Relaxed surfaces of KCdGeAs2 (P-1)

Miller indices refer to the conventional cell with roughly a = 8.0 Å, b = 8.4 Å, c = 8.7 Å, alpha = 71.0°, beta = 75.3°, gamma = 73.8°. A slab's termination, or an adsorbate's site, needn't be the most stable one. Unless it was free, the lattice is the bulk crystal's, which may come from another functional.

A (100) slab (16 As, 8 Cd, 8 Ge and 8 K atoms), relaxed in r2SCAN+rVV10:
40
Lattice="8.3756 0 0 2.8105 8.2377 0 0 0 29.9266" pbc="T T F"
K 3.51 5.711 8.224
K 2.345 1.568 8.262
As 5.258 3.07 9.265
As 9.19 4.198 9.415
As 6.324 7.1 9.439
As 7.934 0.143 9.686
Ge 6.872 4.799 9.97
Ge 6.215 1.435 10.825
Cd 9.875 6.17 11.04
Cd 0.779 2.25 11.244
Cd 4.3 7.42 11.323
Cd 3.59 3.472 11.37
Ge 7.223 8.167 11.518
Ge 6.564 4.804 12.391
As 2.801 1.269 12.787
As 7.054 2.479 12.929
As 4.263 5.407 13.042
As 8.184 6.537 13.082
K 1.338 3.86 14.515
K 10.882 8.094 14.615
K 4.756 2.914 15.311
K 5.925 7.148 15.412
As 7.455 4.472 16.844
As 2.999 5.602 16.885
As 5.774 0.292 16.997
As 1.651 1.502 17.14
Ge 9.074 6.204 17.536
Ge 8.415 2.841 18.409
Cd 2.962 3.589 18.604
Cd 3.673 7.536 18.556
Cd 3.674 0.521 18.683
Cd 5.763 4.838 18.886
Ge 6.613 1.335 19.102
Ge 8.767 6.209 19.956
As 4.894 2.628 20.24
As 9.314 3.908 20.487
As 6.448 6.81 20.511
As 10.38 7.939 20.661
K 2.107 1.202 21.665
K 3.752 5.297 21.703

A (010) slab (16 As, 8 Cd, 8 Ge and 8 K atoms), relaxed in r2SCAN+rVV10:
40
Lattice="7.9598 0 0 -2.2196 8.4162 0 0 0 29.4721" pbc="T T F"
Cd 4.238 1.511 7.865
As 3.755 7.914 7.878
As 5.364 3.824 8.068
Cd 3.287 5.393 8.406
K 0.167 2.117 8.471
K -1.005 6.525 8.794
As 2.789 0.697 10.01
Ge 2.982 8.377 10.157
As 1.575 4.677 10.375
Ge 5.214 3.518 10.504
Ge 2.979 2.828 11.206
As 6.573 1.635 11.351
Ge 2.993 6.34 11.519
As 5.386 5.663 11.646
K -1.111 8.301 12.894
K -0.081 4.099 13.224
Cd 4.997 1.028 13.417
As 2.891 2.604 13.682
As 2.071 6.818 13.73
Cd 4.203 4.892 13.975
Cd 4.003 7.582 15.497
As 6.134 5.656 15.742
As 7.534 1.454 15.79
Cd 5.428 3.03 16.055
K 0.327 8.375 16.248
K 1.356 4.173 16.578
As 2.82 6.811 17.826
Ge 5.213 6.134 17.954
As 3.852 2.423 18.121
Ge 7.446 1.23 18.266
Ge 5.211 0.54 18.968
As -1.33 7.798 19.097
Ge 5.223 4.097 19.315
As -0.324 3.361 19.462
K 1.25 5.949 20.678
K 2.298 1.941 21.001
Cd 4.918 7.081 21.066
As 5.061 0.234 21.404
Cd 6.187 2.547 21.608
As 4.451 4.56 21.594

A (110) slab (16 As, 8 Cd, 8 Ge and 8 K atoms), relaxed in r2SCAN+rVV10:
40
Lattice="8.704 0 0 -0.6746 9.7858 0 0 0 26.4217" pbc="T T F"
Cd 8.3 1.841 7.959
As -0.583 9.027 8.09
As 3.943 8.681 8.252
Cd 4.326 1.56 8.401
K -0.1 5.728 8.617
K 4.06 5.397 8.747
As 1.987 2.701 8.918
As 6.404 2.864 9.429
Ge 6.104 8.603 9.424
Ge 1.382 0.493 9.873
Ge 2.718 8.951 10.363
Ge 6.671 0.818 10.82
As 6.287 6.601 10.911
As 1.981 6.759 11.182
K -0.026 3.984 11.727
K 4.279 3.724 11.896
As 0.135 0.73 12.001
Cd -0.382 7.853 12.037
As 4.652 0.405 12.115
Cd 4.397 7.533 12.532
Cd 1.692 6.594 13.89
As 2.113 3.937 14.307
As 6.629 3.611 14.421
Cd 6.472 6.274 14.384
K 2.485 0.618 14.526
K 6.79 0.358 14.694
As 4.109 7.368 15.24
As -0.197 7.526 15.511
Ge 0.093 3.523 15.602
Ge 3.372 5.176 16.058
Ge 5.383 3.848 16.548
As 0.36 1.477 16.993
Ge -0.015 5.524 16.998
As 4.777 1.64 17.504
K 2.03 8.73 17.675
K 6.19 8.399 17.805
Cd 2.438 2.782 18.02
As 2.146 5.447 18.17
As 6.673 5.1 18.332
Cd 7.168 2.5 18.463
